Relaxed point defects in NaMgRb13Ge16 (P21/c)

Each is one defect in a periodic cell, named by the atoms that it adds and removes. Nearby atoms may have rearranged, and its site needn't be the most stable one. Unless it was free, the lattice is the bulk crystal's, which may come from another functional.

One Ge vacancy (Ge31Mg2Na2Rb26, charge -2), relaxed in r2SCAN:
61
Lattice="0 13.2146 0 0.1548 0 13.2199 13.237 0 -0.0068" pbc="T T T"
Na 13.222 0.02 -0.007
Rb 12.968 6.464 0.007
Rb 9.929 2.417 0.517
Ge 3.983 7.545 0.513
Rb 9.715 9.047 0.547
Ge 2.606 0.984 0.798
Ge 6.02 9.15 0.887
Ge 0.645 2.686 1.092
Rb 6.107 3.292 2.316
Ge 5.657 7.094 2.443
Rb 0.692 10.2 2.386
Ge 4.091 9.112 2.544
Ge 2.608 2.619 2.72
Ge 0.937 0.71 2.797
Rb 10.799 12.622 2.935
Rb 9.043 5.993 3.041
Rb 4.32 12.597 3.389
Rb 2.515 6.018 3.548
Ge 12.375 7.348 3.845
Ge 10.731 9.271 3.917
Ge 7.668 0.452 4.088
Ge 9.214 2.436 4.128
Rb 12.621 3.634 4.189
Rb 7.238 9.835 4.216
Ge 12.666 9.307 5.572
Ge 7.308 2.519 5.74
Ge 10.676 7.605 5.819
Rb 3.272 8.95 6.005
Ge 9.351 0.857 6.1
Rb 3.664 2.512 6.071
Na 13.286 6.586 6.61
Mg 6.721 13.194 6.625
Rb 13.299 13.203 6.6
Ge 4.08 12.296 7.123
Rb 10.172 4.189 7.243
Rb 9.793 10.726 7.186
Ge 2.685 5.619 7.376
Ge 6.127 10.652 7.546
Ge 0.744 3.873 7.656
Rb 0.734 9.527 9.017
Rb 6.187 3.348 9.074
Ge 4.179 10.754 9.12
Ge 5.738 12.739 9.145
Ge 2.681 3.976 9.305
Ge 0.985 5.853 9.36
Rb 10.696 7.169 9.605
Rb 9.106 0.738 9.904
Rb 4.398 7.173 10.064
Rb 2.575 0.631 10.235
Ge 12.482 12.482 10.443
Ge 10.849 10.544 10.517
Ge 9.238 4.207 10.624
Rb 12.637 3.019 10.842
Rb 7.381 10.207 11.006
Ge 12.791 10.502 12.155
Ge 7.357 4.043 12.274
Ge 10.803 12.192 12.428
Ge 9.475 5.753 12.602
Rb 3.364 10.858 12.645
Rb 3.762 4.122 12.714
Mg 6.871 6.6 12.988

One Ge vacancy (Ge31Mg2Na2Rb26, charge -4), relaxed in r2SCAN:
61
Lattice="0 13.2146 0 0.1548 0 13.2199 13.237 0 -0.0068" pbc="T T T"
Na 0.028 0.019 0.022
Ge 3.911 7.623 0.41
Rb 9.663 9.007 0.521
Rb 10.024 2.247 0.645
Ge 2.71 0.987 0.786
Ge 5.97 9.139 0.781
Ge 0.771 2.705 1.058
Ge 5.628 7.03 2.234
Rb 6.192 3.228 2.382
Rb 0.699 10.1 2.356
Ge 4.09 9.075 2.543
Ge 2.694 2.589 2.735
Ge 1.001 0.696 2.757
Rb 10.896 12.499 3.037
Rb 8.984 5.903 3.094
Rb 4.394 12.548 3.365
Rb 2.538 6.027 3.524
Ge 12.367 7.296 3.843
Ge 10.668 9.168 3.893
Ge 7.766 0.351 4.122
Ge 9.32 2.334 4.176
Rb 12.678 3.613 4.156
Rb 7.15 9.604 4.311
Ge 12.618 9.3 5.529
Ge 7.418 2.495 5.771
Ge 10.646 7.552 5.83
Rb 3.173 9.039 6.016
Rb 3.804 2.657 6.115
Ge 9.401 0.762 6.158
Na 13.22 6.57 6.627
Mg 6.698 13.208 6.608
Rb 0.19 13.211 6.651
Ge 3.986 12.474 7.049
Rb 9.684 10.615 7.185
Rb 10.275 4.134 7.319
Ge 2.634 5.691 7.361
Ge 5.991 10.736 7.563
Ge 0.79 3.84 7.671
Rb 0.575 9.432 9.026
Rb 6.339 3.751 9.084
Ge 4.007 10.955 9.06
Ge 5.593 12.932 9.085
Ge 2.747 4.101 9.307
Ge 0.913 5.849 9.346
Rb 9.883 7.202 9.62
Rb 9.08 0.705 9.877
Rb 4.416 7.407 9.895
Rb 2.538 0.791 10.252
Ge 10.816 10.56 10.541
Ge 12.484 12.482 10.474
Ge 9.429 3.98 10.824
Rb 12.702 3.027 10.89
Rb 7.251 10.474 11.009
Ge 12.769 10.499 12.175
Ge 7.5 3.97 12.426
Ge 10.809 12.199 12.463
Rb 3.3 10.877 12.61
Rb 3.92 4.185 12.719
Mg 7.015 6.641 12.674
Ge 9.649 5.549 12.797
Rb 13.116 6.429 13.073

One Ge vacancy (Ge31Mg2Na2Rb26, charge +1, atomic moments summing to 0.4 μB), loosely relaxed in r2SCAN:
61
Lattice="0 13.2146 0 0.1548 0 13.2199 13.237 0 -0.0068" pbc="T T T"
Na 0.148 0.192 0.077
Ge 3.962 7.455 0.391
Rb 9.73 9.161 0.534
Rb 9.74 2.26 0.596
Ge 6.01 9.052 0.942
Ge 2.795 1.057 1.037
Ge 0.866 2.872 1.383
Rb 5.879 3.127 2.288
Ge 5.537 6.91 2.458
Ge 4.003 8.902 2.451
Rb 0.731 10.356 2.492
Ge 1.32 1.124 2.996
Rb 9.014 6.022 3.098
Rb 10.931 12.689 3.129
Rb 4.478 12.299 3.415
Rb 2.372 5.793 3.482
Ge 12.392 7.419 3.787
Ge 10.72 9.315 3.878
Ge 7.681 0.403 4.049
Ge 9.098 2.48 4.076
Rb 12.368 3.736 4.318
Rb 7.259 9.588 4.292
Ge 7.129 2.49 5.616
Ge 12.638 9.354 5.554
Ge 10.673 7.633 5.762
Rb 3.44 2.364 5.906
Rb 3.243 8.868 5.976
Ge 9.263 0.97 6.098
Na 13.296 6.644 6.563
Mg 6.67 13.16 6.579
Rb 13.182 0.145 6.872
Ge 4.047 12.269 7.132
Rb 9.799 4.406 7.201
Rb 9.774 10.737 7.181
Ge 2.639 5.492 7.252
Ge 6.09 10.597 7.464
Ge 0.586 3.896 7.649
Rb 6.106 3.25 8.934
Rb 0.771 9.655 8.993
Ge 4.19 10.693 9.095
Ge 5.773 12.651 9.12
Ge 2.618 3.862 9.177
Ge 1.057 5.869 9.303
Rb 10.931 7.257 9.603
Rb 4.41 7.153 9.83
Rb 9.136 0.586 9.855
Rb 2.692 0.581 10.25
Ge 12.561 12.607 10.542
Ge 7.755 6.104 10.612
Ge 10.927 10.665 10.623
Ge 9.303 4.118 10.696
Rb 7.378 9.884 10.823
Rb 12.734 3.131 10.96
Ge 7.334 4.055 12.244
Ge 12.917 10.63 12.226
Rb 3.677 4.135 12.479
Rb 3.499 10.88 12.599
Ge 10.929 12.296 12.56
Ge 9.402 5.7 12.655
Mg 6.768 6.569 13.158
Rb 0.281 6.89 13.177

One Ge vacancy (Ge31Mg2Na2Rb26, charge -3, atomic moments summing to 0.3 μB), relaxed in r2SCAN:
61
Lattice="0 13.2146 0 0.1548 0 13.2199 13.237 0 -0.0068" pbc="T T T"
Na 0.028 -0.001 0.02
Ge 3.927 7.598 0.438
Rb 9.666 9.012 0.531
Rb 10.031 2.298 0.627
Ge 2.69 0.98 0.782
Ge 5.982 9.134 0.826
Ge 0.746 2.69 1.071
Rb 6.183 3.225 2.344
Ge 5.635 7.017 2.277
Rb 0.691 10.109 2.362
Ge 4.094 9.058 2.553
Ge 2.68 2.582 2.732
Ge 0.994 0.686 2.763
Rb 10.874 12.527 3.021
Rb 9.015 5.914 3.076
Rb 4.385 12.552 3.362
Rb 2.516 6.013 3.519
Ge 12.362 7.304 3.851
Ge 10.671 9.185 3.893
Ge 7.753 0.404 4.12
Ge 9.327 2.369 4.172
Rb 12.688 3.617 4.166
Rb 7.166 9.633 4.304
Ge 12.613 9.301 5.539
Ge 7.408 2.509 5.759
Ge 10.648 7.565 5.831
Rb 3.164 9.026 6.013
Rb 3.783 2.617 6.096
Ge 9.397 0.803 6.158
Na 13.236 6.58 6.632
Rb 0.191 13.211 6.645
Mg 6.708 13.207 6.61
Ge 4.005 12.433 7.046
Rb 9.72 10.663 7.194
Rb 10.311 4.135 7.319
Ge 2.66 5.681 7.359
Ge 6.017 10.718 7.562
Ge 0.804 3.848 7.663
Rb 6.321 3.706 9.047
Rb 0.577 9.444 9.033
Ge 4.027 10.912 9.059
Ge 5.609 12.89 9.083
Ge 2.751 4.074 9.302
Ge 0.946 5.852 9.344
Rb 9.945 7.231 9.586
Rb 9.068 0.719 9.908
Rb 4.383 7.372 9.959
Rb 2.546 0.757 10.246
Ge 12.474 12.474 10.474
Ge 10.807 10.554 10.551
Ge 9.415 4.035 10.782
Rb 12.711 3.024 10.876
Rb 7.255 10.45 11.036
Ge 12.759 10.494 12.18
Ge 7.481 3.961 12.363
Ge 10.801 12.2 12.466
Rb 3.296 10.864 12.619
Rb 3.878 4.166 12.716
Ge 9.613 5.595 12.748
Mg 6.98 6.614 12.768
Rb 13.106 6.477 13.048

One interstitial Mg atom (Ge32Mg3Na2Rb26, charge +2), relaxed in r2SCAN:
63
Lattice="0 13.2146 0 0.1548 0 13.2199 13.237 0 -0.0068" pbc="T T T"
Ge 9.357 5.378 -0.001
Mg 6.615 6.656 0.162
Ge 3.982 7.684 0.359
Rb 9.822 8.898 0.408
Rb 9.421 1.722 0.61
Ge 2.222 1.346 0.723
Ge 6.045 9.239 0.856
Ge 0.214 2.89 1.319
Mg 11.594 4.951 1.612
Rb 0.556 10.225 2.201
Ge 3.993 9.282 2.309
Rb 5.864 3.36 2.52
Ge 5.426 7.24 2.528
Ge 0.692 0.797 2.784
Ge 2.305 2.752 2.818
Rb 10.765 12.435 3.093
Rb 4.073 12.763 3.383
Rb 2.266 6.138 3.487
Ge 12.032 6.901 3.516
Rb 8.427 5.962 3.699
Ge 10.554 8.941 3.82
Ge 7.613 0.574 4.018
Rb 7.182 10.12 4.041
Ge 9.24 2.497 4.086
Rb 12.6 3.372 4.746
Ge 12.766 8.835 5.1
Ge 10.752 7.316 5.746
Ge 7.352 2.572 5.752
Rb 3.595 8.818 5.894
Ge 9.357 0.85 6.003
Rb 3.724 2.569 6.124
Mg 6.71 0.01 6.559
Na 0.142 6.426 6.584
Rb 0.129 0.166 6.835
Rb 9.801 10.512 6.983
Ge 4.088 12.285 7.052
Rb 10.055 4.163 7.416
Ge 2.773 5.611 7.376
Ge 6.188 10.695 7.489
Ge 0.865 3.866 7.869
Rb 0.883 9.623 8.714
Ge 4.226 10.751 9.049
Ge 5.726 12.771 9.085
Rb 6.263 3.238 9.179
Ge 2.88 4.084 9.394
Ge 1.181 5.954 9.403
Rb 9.222 0.51 9.638
Rb 11.09 7.116 9.558
Rb 4.695 7.249 9.902
Rb 2.575 0.701 10.119
Ge 10.979 10.476 10.289
Ge 12.5 12.523 10.36
Rb 7.461 10.128 10.873
Rb 12.809 3.086 11.02
Ge 9.374 4.028 11.038
Ge 8.205 6.246 11.127
Ge 12.898 10.528 11.963
Ge 10.774 12.011 12.274
Ge 7.351 4.104 12.513
Rb 3.455 11.133 12.498
Rb 0.749 7.239 12.644
Rb 3.612 4.284 12.78
Na 13.186 0.054 13.192

One interstitial Ge atom (Ge33Mg2Na2Rb26, charge +2), relaxed in r2SCAN:
63
Lattice="0 13.2146 0 0.1548 0 13.2199 13.237 0 -0.0068" pbc="T T T"
Ge 4.061 7.559 0.357
Rb 9.786 9.047 0.517
Rb 9.535 1.989 0.605
Ge 2.29 1.452 0.878
Ge 6.122 9.138 0.936
Ge 1.246 3.756 1.244
Ge 13.022 1.921 1.925
Rb 0.646 9.91 2.315
Ge 5.6 6.975 2.407
Ge 4.108 9.002 2.425
Rb 5.962 3.385 2.511
Ge 1.285 0.175 2.873
Rb 9.147 5.953 3.011
Rb 10.748 12.466 3.069
Ge 2.053 2.506 3.288
Rb 4.622 12.337 3.415
Rb 2.494 6.066 3.73
Ge 12.402 7.276 3.881
Ge 10.726 9.162 3.879
Ge 7.698 0.469 4.069
Ge 9.167 2.504 4.124
Rb 7.28 9.384 4.399
Rb 12.286 3.864 4.75
Ge 12.645 9.289 5.541
Ge 7.211 2.49 5.705
Ge 10.687 7.554 5.824
Rb 3.193 9.002 5.957
Ge 9.333 0.963 6.107
Rb 3.726 2.48 6.307
Mg 6.75 13.141 6.595
Na 13.281 6.638 6.734
Rb 13.028 0.196 6.858
Rb 9.76 10.671 7.111
Ge 4.099 12.294 7.08
Rb 9.461 4.581 7.276
Ge 2.661 5.583 7.36
Ge 6.114 10.612 7.478
Ge 0.719 3.893 7.807
Rb 0.789 9.627 8.893
Ge 4.173 10.725 9.049
Rb 6.189 3.102 9.125
Ge 5.758 12.675 9.118
Ge 2.752 3.993 9.325
Ge 1.116 5.91 9.438
Rb 4.564 7.242 9.733
Rb 10.968 7.176 9.658
Rb 9.175 0.554 9.77
Rb 2.55 0.602 10
Ge 12.51 12.504 10.443
Ge 10.871 10.579 10.464
Ge 7.782 6.02 10.648
Ge 9.32 4.024 10.77
Rb 7.399 9.906 10.808
Rb 12.717 3.098 10.986
Ge 12.837 10.448 12.061
Ge 7.412 4.06 12.389
Rb 4.005 4.307 12.405
Ge 10.847 12.128 12.448
Rb 3.504 10.857 12.51
Ge 9.498 5.654 12.664
Rb 0.561 6.986 12.879
Na 0.229 13.018 13.131
Mg 6.89 6.651 13.154

One interstitial Ge atom (Ge33Mg2Na2Rb26, charge -2), loosely relaxed in r2SCAN:
63
Lattice="0 13.2146 0 0.1548 0 13.2199 13.237 0 -0.0068" pbc="T T T"
Na 13.157 0.084 0.031
Ge 4.194 7.6 0.274
Rb 10.018 8.89 0.578
Ge 2.525 1.05 0.737
Rb 9.74 2.059 0.768
Ge 6.212 9.122 0.88
Ge 12.112 4.796 1.05
Ge 0.554 2.735 1.202
Ge 5.631 7.005 2.371
Ge 4.157 9.068 2.368
Rb 0.674 10.318 2.437
Rb 6.055 3.372 2.469
Ge 2.592 2.636 2.711
Ge 0.916 0.727 2.844
Rb 2.121 6.027 2.981
Rb 10.804 12.65 3.137
Rb 9.254 5.929 3.159
Rb 4.264 12.63 3.376
Ge 12.378 7.544 3.941
Ge 10.657 9.376 4.006
Ge 7.613 0.448 4.182
Rb 7.217 9.767 4.231
Ge 9.135 2.454 4.295
Rb 12.575 3.648 4.338
Ge 12.571 9.535 5.678
Ge 7.148 2.486 5.82
Ge 10.669 7.745 5.93
Rb 3.19 8.818 5.855
Rb 3.517 2.447 6.055
Ge 9.204 0.884 6.265
Na 13.248 6.653 6.579
Rb 13.074 0.083 6.728
Mg 6.582 13.144 6.673
Ge 3.949 12.259 7.147
Ge 2.599 5.511 7.208
Rb 9.845 4.4 7.316
Rb 9.632 10.741 7.283
Ge 5.965 10.566 7.481
Ge 0.599 3.902 7.707
Rb 0.662 9.674 8.911
Rb 6.084 3.129 9.148
Ge 4.045 10.645 9.083
Ge 1.043 5.958 9.25
Ge 5.642 12.584 9.183
Ge 2.632 3.997 9.25
Rb 4.456 7.127 9.744
Rb 10.835 7.162 9.754
Rb 8.995 0.639 10.011
Rb 2.449 0.621 10.19
Ge 12.335 12.592 10.472
Ge 7.556 5.926 10.589
Ge 10.819 10.557 10.577
Ge 9.362 4.16 10.796
Rb 7.342 9.725 10.781
Rb 12.692 3.216 11.004
Ge 12.863 10.628 12.098
Ge 7.461 3.983 12.411
Rb 0.806 7.262 12.537
Ge 10.782 12.135 12.535
Rb 3.587 11.009 12.604
Rb 3.784 4.138 12.656
Ge 10.141 5.316 12.868
Mg 7.162 6.574 13.15

One interstitial Ge atom (Ge33Mg2Na2Rb26, charge -4), loosely relaxed in r2SCAN:
63
Lattice="0 13.2146 0 0.1548 0 13.2199 13.237 0 -0.0068" pbc="T T T"
Mg 6.426 7.165 0.113
Rb 13.208 6.303 0.236
Rb 8.985 1.748 0.398
Rb 9.741 9.295 0.495
Ge 3.677 7.27 0.744
Ge 2.591 0.995 0.775
Ge 0.582 2.63 1.14
Ge 6.218 9.76 1.149
Ge 7.464 11.95 1.4
Rb 0.725 10.035 2.277
Ge 4.104 9.142 2.391
Rb 5.924 3.316 2.559
Ge 0.893 0.558 2.71
Ge 5.455 7.048 2.661
Ge 2.508 2.495 2.806
Rb 10.832 12.515 2.898
Rb 8.859 5.865 3.274
Rb 4.233 12.442 3.291
Ge 7.506 0.043 3.556
Ge 8.929 2.159 3.837
Rb 2.408 5.846 3.753
Ge 12.363 7.123 3.857
Ge 10.822 9.125 3.875
Rb 12.317 3.346 4.181
Rb 7.327 9.68 4.356
Ge 12.802 9.135 5.484
Ge 7.613 2.691 5.942
Ge 10.743 7.554 5.856
Rb 3.593 8.839 5.933
Ge 9.587 0.992 5.952
Mg 6.848 0.07 6.183
Rb 3.834 2.493 6.154
Rb 0.175 0.039 6.563
Na 0.117 6.484 6.639
Rb 9.862 10.77 6.959
Ge 4.103 12.249 7.007
Rb 10.274 4.357 7.402
Ge 2.747 5.623 7.534
Ge 6.245 10.812 7.491
Ge 0.836 3.83 7.725
Rb 0.939 9.554 8.853
Ge 5.738 12.942 8.894
Rb 6.254 3.567 9.02
Ge 4.312 10.825 9.111
Rb 9.202 0.717 9.402
Ge 2.72 3.967 9.438
Ge 0.984 5.808 9.457
Rb 10.935 7.286 9.761
Rb 2.691 0.605 10.224
Rb 4.372 7.303 10.21
Ge 10.931 10.661 10.242
Ge 12.693 12.485 10.187
Ge 7.772 6.41 10.848
Ge 9.231 4.299 10.872
Rb 12.619 2.931 10.953
Rb 7.429 10.559 11.062
Ge 12.815 10.55 11.953
Ge 10.884 12.333 12.104
Ge 7.234 4.428 12.439
Rb 3.511 10.85 12.626
Rb 3.707 4.102 12.81
Ge 9.349 5.853 12.877
Na 0.166 13.194 13.139

One interstitial Ge atom (Ge33Mg2Na2Rb26, charge +1, atomic moments summing to 0.5 μB), relaxed in r2SCAN:
63
Lattice="0 13.2146 0 0.1548 0 13.2199 13.237 0 -0.0068" pbc="T T T"
Ge 4.068 7.575 0.402
Rb 9.783 9.027 0.53
Rb 9.473 1.941 0.588
Ge 2.173 1.4 0.772
Ge 6.126 9.18 0.899
Ge 1.11 3.806 1.276
Ge 12.929 1.891 1.741
Ge 5.66 7.071 2.449
Ge 4.14 9.077 2.43
Rb 0.685 10.035 2.39
Rb 6.011 3.432 2.533
Ge 2.43 2.56 3.026
Ge 1.178 0.381 3.051
Rb 9.155 5.956 3.064
Rb 10.834 12.512 3.076
Rb 4.472 12.528 3.409
Rb 2.531 6.066 3.667
Ge 12.42 7.287 3.869
Ge 10.743 9.177 3.887
Ge 7.707 0.442 4.078
Ge 9.189 2.477 4.146
Rb 7.302 9.678 4.286
Rb 12.476 3.756 4.612
Ge 12.654 9.28 5.56
Ge 7.228 2.468 5.72
Ge 10.698 7.552 5.82
Rb 3.243 8.968 5.959
Ge 9.341 0.915 6.113
Rb 3.644 2.451 6.253
Mg 6.726 13.146 6.611
Na 13.284 6.606 6.696
Rb 13.12 0.074 6.809
Rb 9.755 10.65 7.109
Ge 4.078 12.283 7.117
Rb 9.686 4.449 7.267
Ge 2.626 5.546 7.36
Ge 6.109 10.614 7.498
Ge 0.659 3.878 7.85
Rb 0.801 9.582 8.909
Rb 6.163 3.153 9.087
Ge 4.178 10.714 9.084
Ge 5.748 12.678 9.141
Ge 2.721 3.974 9.338
Ge 1.099 5.901 9.453
Rb 10.962 7.134 9.646
Rb 9.195 0.557 9.746
Rb 4.527 7.211 9.779
Rb 2.532 0.603 10.081
Ge 10.852 10.511 10.417
Ge 12.49 12.44 10.418
Ge 7.777 6.035 10.656
Ge 9.305 4.026 10.778
Rb 7.406 9.902 10.807
Rb 12.761 3.088 11.156
Ge 12.784 10.384 12.049
Ge 7.366 4.06 12.365
Ge 10.8 12.084 12.386
Rb 3.927 4.269 12.493
Rb 3.5 10.914 12.554
Ge 9.462 5.639 12.688
Rb 0.525 6.975 12.953
Na 0.178 12.917 13.145
Mg 6.866 6.649 13.168

One interstitial Ge atom (Ge33Mg2Na2Rb26, charge -1, atomic moments summing to 0.5 μB), relaxed in r2SCAN:
63
Lattice="0 13.2146 0 0.1548 0 13.2199 13.237 0 -0.0068" pbc="T T T"
Na 0.025 0.029 0.038
Ge 4.089 7.631 0.358
Rb 9.891 9.006 0.548
Rb 9.926 2.368 0.647
Ge 2.646 1.014 0.836
Ge 6.171 9.145 0.952
Ge 12.65 4.69 1.153
Ge 0.601 2.547 1.325
Rb 6.039 3.313 2.447
Ge 4.129 9.071 2.426
Rb 0.684 10.239 2.422
Ge 5.597 7.023 2.456
Ge 0.987 0.584 2.94
Ge 2.65 2.502 2.855
Rb 9.378 5.889 2.967
Rb 10.776 12.64 2.998
Rb 2.236 5.946 3.205
Rb 4.304 12.537 3.463
Ge 12.403 7.464 3.891
Ge 10.709 9.341 3.951
Ge 7.621 0.401 4.163
Ge 9.125 2.422 4.21
Rb 7.267 9.701 4.298
Rb 12.59 3.495 4.436
Ge 12.604 9.424 5.645
Ge 7.181 2.452 5.793
Ge 10.657 7.664 5.837
Rb 3.25 8.803 5.92
Ge 9.265 0.862 6.188
Rb 3.532 2.405 6.154
Na 13.279 6.628 6.557
Mg 6.628 13.129 6.674
Rb 13.1 13.158 6.651
Rb 9.877 4.354 7.204
Rb 9.689 10.707 7.218
Ge 3.983 12.223 7.165
Ge 2.628 5.51 7.261
Ge 6.029 10.577 7.541
Ge 0.613 3.92 7.763
Rb 0.708 9.711 8.916
Rb 6.018 3.221 9.068
Ge 4.102 10.657 9.136
Ge 5.654 12.636 9.192
Ge 2.615 4.032 9.333
Ge 1.047 6.007 9.271
Rb 10.851 7.203 9.566
Rb 4.422 7.156 9.831
Rb 9.032 0.604 9.886
Rb 2.455 0.637 10.19
Ge 12.367 12.619 10.447
Ge 7.636 6.071 10.585
Ge 10.821 10.599 10.554
Ge 9.185 4.087 10.67
Rb 7.358 9.836 10.844
Rb 12.672 3.309 11.058
Ge 12.834 10.657 12.105
Ge 7.267 4.067 12.293
Ge 10.786 12.23 12.489
Ge 9.382 5.696 12.567
Rb 0.751 7.359 12.556
Rb 3.622 11.052 12.638
Rb 3.446 4.21 12.791
Mg 6.804 6.607 13.161

One interstitial Ge atom (Ge33Mg2Na2Rb26, charge -3, atomic moments summing to 0.4 μB), loosely relaxed in r2SCAN:
63
Lattice="0 13.2146 0 0.1548 0 13.2199 13.237 0 -0.0068" pbc="T T T"
Mg 6.485 6.998 0.052
Rb 13.148 6.275 0.264
Rb 8.995 1.766 0.394
Rb 9.744 9.233 0.491
Ge 3.76 7.365 0.702
Ge 2.59 1.02 0.794
Ge 0.575 2.648 1.143
Ge 6.244 9.538 1.102
Ge 7.376 11.903 1.431
Rb 0.72 10.043 2.248
Ge 4.106 9.164 2.418
Rb 5.929 3.28 2.524
Ge 5.57 7.153 2.639
Ge 0.891 0.592 2.729
Ge 2.497 2.539 2.813
Rb 10.851 12.494 2.861
Rb 8.899 5.866 3.274
Rb 4.216 12.504 3.345
Ge 7.565 0.055 3.609
Rb 2.478 5.902 3.739
Ge 8.944 2.192 3.825
Ge 12.39 7.119 3.852
Ge 10.841 9.118 3.855
Rb 12.337 3.359 4.201
Rb 7.361 9.702 4.377
Ge 12.82 9.144 5.465
Ge 10.765 7.561 5.845
Ge 9.533 0.914 5.896
Ge 7.611 2.667 5.925
Rb 3.568 8.862 5.967
Mg 6.787 0.069 6.224
Rb 3.799 2.507 6.161
Rb 0.2 0.023 6.546
Na 0.13 6.499 6.637
Rb 9.877 10.75 6.97
Ge 4.079 12.265 7.026
Rb 10.253 4.359 7.382
Ge 2.743 5.621 7.528
Ge 6.222 10.811 7.504
Ge 0.82 3.845 7.74
Rb 0.906 9.587 8.881
Ge 5.72 12.947 8.918
Rb 6.228 3.555 8.986
Ge 4.295 10.838 9.124
Rb 9.19 0.702 9.403
Ge 2.715 3.975 9.44
Ge 0.992 5.829 9.463
Rb 10.956 7.287 9.747
Rb 2.659 0.625 10.234
Rb 4.373 7.315 10.189
Ge 12.628 12.522 10.238
Ge 10.909 10.658 10.274
Ge 7.797 6.373 10.797
Ge 9.226 4.263 10.854
Rb 12.622 2.955 10.955
Rb 7.408 10.507 11.045
Ge 12.797 10.564 11.982
Ge 10.844 12.313 12.155
Ge 7.217 4.371 12.385
Rb 3.602 10.957 12.647
Rb 3.672 4.135 12.807
Ge 9.347 5.802 12.86
Na 13.386 0.006 13.146

Rb in place of one Ge atom (Ge31Mg2Na2Rb27, charge +1, atomic moments summing to 0.8 μB), relaxed in r2SCAN:
62
Lattice="0 13.2146 0 0.1548 0 13.2199 13.237 0 -0.0068" pbc="T T T"
Mg 6.549 6.603 -0.001
Rb 0.032 6.715 0.002
Rb 6.717 0.032 0.155
Na 0.119 0.213 0.209
Ge 3.924 7.532 0.435
Rb 9.67 9.162 0.608
Rb 10.303 2.599 0.713
Ge 5.942 9.197 0.872
Ge 2.845 1.227 1.101
Ge 0.967 2.948 1.311
Ge 3.965 9.071 2.434
Rb 5.735 3.418 2.471
Ge 5.541 7.125 2.503
Rb 0.576 10.354 2.519
Ge 1.127 1.033 2.994
Rb 10.825 12.687 3.123
Rb 8.9 6.061 3.208
Rb 2.294 5.911 3.457
Rb 4.113 12.425 3.664
Ge 12.258 7.407 3.854
Ge 7.467 0.467 4.025
Ge 8.98 2.491 4.045
Ge 10.609 9.324 3.97
Rb 12.398 3.693 4.294
Rb 7.17 9.845 4.261
Ge 12.558 9.348 5.606
Ge 7.058 2.534 5.651
Rb 3.379 2.456 5.875
Ge 10.58 7.645 5.859
Ge 9.152 0.931 6.019
Rb 3.197 8.906 6.027
Mg 6.582 0.004 6.642
Na 13.192 6.649 6.611
Rb 13.298 0.161 6.737
Rb 9.796 4.36 7.215
Rb 9.699 10.763 7.215
Ge 2.571 5.564 7.256
Ge 3.985 12.413 7.322
Ge 5.991 10.672 7.52
Ge 0.552 3.937 7.644
Rb 6.031 3.216 9.001
Rb 0.636 9.7 9.068
Ge 2.581 3.927 9.177
Ge 4.13 10.752 9.201
Ge 0.988 5.904 9.324
Ge 5.783 12.665 9.263
Rb 9.21 0.647 9.705
Rb 10.828 7.241 9.651
Rb 4.299 7.184 9.875
Rb 2.598 0.658 10.372
Ge 12.441 12.626 10.61
Ge 7.595 5.968 10.695
Rb 7.317 9.667 10.704
Ge 10.75 10.721 10.677
Ge 9.252 4.085 10.796
Rb 12.72 3.078 10.866
Ge 12.697 10.681 12.323
Ge 7.366 3.982 12.457
Rb 3.674 4.188 12.474
Rb 3.166 10.856 12.648
Ge 10.754 12.409 12.594
Ge 9.33 5.755 12.692

Rb in place of one Ge atom (Ge31Mg2Na2Rb27, charge +3), relaxed in r2SCAN:
62
Lattice="0 13.2146 0 0.1548 0 13.2199 13.237 0 -0.0068" pbc="T T T"
Na 0.199 0.033 0.008
Ge 3.914 7.279 0.485
Rb 9.637 9.15 0.474
Rb 9.932 2.332 0.573
Ge 5.927 8.987 0.841
Ge 0.581 2.776 1.254
Ge 2.741 1.728 1.667
Rb 6.048 3.237 2.29
Ge 3.974 8.892 2.417
Ge 5.592 6.948 2.503
Rb 0.553 10.129 2.458
Ge 0.815 0.938 2.919
Rb 9.075 5.95 2.876
Rb 10.678 12.564 3.05
Rb 2.345 5.762 3.436
Rb 4.332 12.305 3.369
Ge 12.291 7.276 3.79
Ge 10.595 9.151 3.848
Ge 7.523 0.495 4.048
Rb 7.228 9.94 3.985
Ge 9.068 2.465 4.109
Rb 12.274 3.725 4.315
Ge 12.46 9.207 5.566
Ge 7.147 2.517 5.73
Ge 10.526 7.441 5.724
Rb 3.537 2.259 5.862
Rb 2.96 8.907 5.858
Ge 9.202 0.88 6.078
Rb 6.468 6.388 6.309
Na 13.233 6.528 6.523
Mg 6.64 13.077 6.553
Rb 12.94 0.014 6.74
Ge 4.051 12.113 7.002
Rb 9.647 10.607 7.146
Ge 2.715 5.48 7.161
Rb 10.058 4.138 7.253
Ge 6.039 10.399 7.287
Ge 0.735 3.785 7.466
Rb 0.693 9.545 8.926
Ge 4.141 10.49 8.928
Ge 5.767 12.397 9.028
Rb 6.108 2.93 9.085
Ge 2.692 3.831 9.086
Ge 1.055 5.768 9.166
Rb 10.852 7.212 9.485
Rb 2.599 0.449 9.818
Rb 9.058 0.483 9.908
Rb 4.251 7.076 9.961
Ge 7.623 5.973 10.49
Ge 12.584 12.544 10.503
Ge 9.266 4.06 10.642
Ge 10.91 10.643 10.608
Rb 12.685 3.032 10.68
Rb 7.348 9.687 10.7
Ge 12.917 10.553 12.186
Ge 7.357 4.001 12.252
Rb 3.688 4.065 12.392
Rb 3.394 10.58 12.414
Ge 9.354 5.759 12.49
Ge 10.957 12.264 12.545
Mg 6.719 6.512 13.102
Rb 13.323 6.801 13.054
